Relaxed crystal structures

Y6GaTe3Se2 (C2/m), relaxed in r2SCAN+rVV10:
{"group": "C2/m", "cell": {"a": 7.266, "b": 12.574, "c": 7.432, "beta": 108.93}, "sites": [["Y", "4i", 0.2488, 0, 0.7771], ["Y", "8j", 0.2353, 0.1619, 0.2208], ["Ga", "2a", 0, 0, 0], ["Te", "2d", 0, 0.5, 0.5], ["Te", "4h", 0, 0.1701, 0.5], ["Se", "4g", 0, 0.3341, 0]]}

Sc6GaTe3S2 (C2/m), relaxed in r2SCAN+rVV10:
{"group": "C2/m", "cell": {"a": 6.765, "b": 11.7, "c": 6.981, "beta": 108.8}, "sites": [["Sc", "4i", 0.2648, 0, 0.791], ["Sc", "8j", 0.237, 0.1671, 0.211], ["Ga", "2a", 0, 0, 0], ["Te", "2d", 0, 0.5, 0.5], ["Te", "4h", 0, 0.1659, 0.5], ["S", "4g", 0, 0.3332, 0]]}

Y6GaSe2S3 (C2/m), relaxed in r2SCAN+rVV10:
{"group": "C2/m", "cell": {"a": 6.959, "b": 12.027, "c": 6.901, "beta": 109.55}, "sites": [["Y", "4i", 0.2371, 0, 0.7421], ["Y", "8j", 0.2473, 0.1618, 0.2571], ["Ga", "2a", 0, 0, 0], ["S", "2d", 0, 0.5, 0.5], ["S", "4h", 0, 0.1703, 0.5], ["Se", "4g", 0, 0.3338, 0]]}

Y6GaTe2S3 (C2/m), relaxed in r2SCAN+rVV10:
{"group": "C2/m", "cell": {"a": 7.146, "b": 12.314, "c": 7.065, "beta": 109.6}, "sites": [["Y", "4i", 0.2179, 0, 0.7275], ["Y", "8j", 0.2449, 0.1553, 0.2705], ["Ga", "2a", 0, 0, 0], ["S", "2d", 0, 0.5, 0.5], ["S", "4h", 0, 0.1747, 0.5], ["Te", "4g", 0, 0.3347, 0]]}

Y6GaTe3S2 (C2/m), relaxed in r2SCAN+rVV10:
{"group": "C2/m", "cell": {"a": 7.138, "b": 12.339, "c": 7.398, "beta": 108.67}, "sites": [["Y", "4i", 0.2613, 0, 0.7857], ["Y", "8j", 0.2379, 0.1666, 0.2151], ["Ga", "2a", 0, 0, 0], ["Te", "2d", 0, 0.5, 0.5], ["Te", "4h", 0, 0.1669, 0.5], ["S", "4g", 0, 0.3337, 0]]}

Y6GaSe5 (C2/m), relaxed in r2SCAN+rVV10:
{"group": "C2/m", "cell": {"a": 7.081, "b": 12.258, "c": 7.074, "beta": 109.44}, "sites": [["Y", "4i", 0.2414, 0, 0.7559], ["Y", "8j", 0.2423, 0.1615, 0.2428], ["Ga", "2a", 0, 0, 0], ["Se", "2d", 0, 0.5, 0.5], ["Se", "4h", 0, 0.1705, 0.5], ["Se", "4g", 0, 0.3339, 0]]}

Y6GaSe3S2 (C2/m), relaxed in r2SCAN+rVV10:
{"group": "C2/m", "cell": {"a": 6.947, "b": 12.035, "c": 7.048, "beta": 109.17}, "sites": [["Y", "4i", 0.2543, 0, 0.7662], ["Y", "8j", 0.2441, 0.166, 0.2341], ["Ga", "2a", 0, 0, 0], ["Se", "2d", 0, 0.5, 0.5], ["Se", "4h", 0, 0.1677, 0.5], ["S", "4g", 0, 0.3335, 0]]}

Y6GaSe4S (C2/m), relaxed in r2SCAN+rVV10:
{"group": "C2/m", "cell": {"a": 7.024, "b": 12.239, "c": 7.011, "beta": 109.65}, "sites": [["Y", "4i", 0.2469, 0, 0.7531], ["Y", "8j", 0.2489, 0.1578, 0.2492], ["Ga", "2a", 0, 0, 0], ["S", "2d", 0, 0.5, 0.5], ["Se", "4h", 0, 0.1702, 0.5], ["Se", "4g", 0, 0.331, 0]]}

Y6GaS5 (C2/m), relaxed in r2SCAN+rVV10:
{"group": "C2/m", "cell": {"a": 6.843, "b": 11.847, "c": 6.832, "beta": 109.4}, "sites": [["Y", "4i", 0.2492, 0, 0.7512], ["Y", "8j", 0.2489, 0.166, 0.2488], ["Ga", "2a", 0, 0, 0], ["S", "2d", 0, 0.5, 0.5], ["S", "4h", 0, 0.1678, 0.5], ["S", "4g", 0, 0.3336, 0]]}

Y6GaSe5 (C2/m), relaxed in r2SCANh:
{"group": "C2/m", "cell": {"a": 7.113, "b": 12.294, "c": 7.094, "beta": 109.48}, "sites": [["Y", "4i", 0.2402, 0, 0.7565], ["Y", "8j", 0.2416, 0.1608, 0.2427], ["Ga", "2a", 0, 0, 0], ["Se", "2d", 0, 0.5, 0.5], ["Se", "4h", 0, 0.1704, 0.5], ["Se", "4g", 0, 0.3339, 0]]}
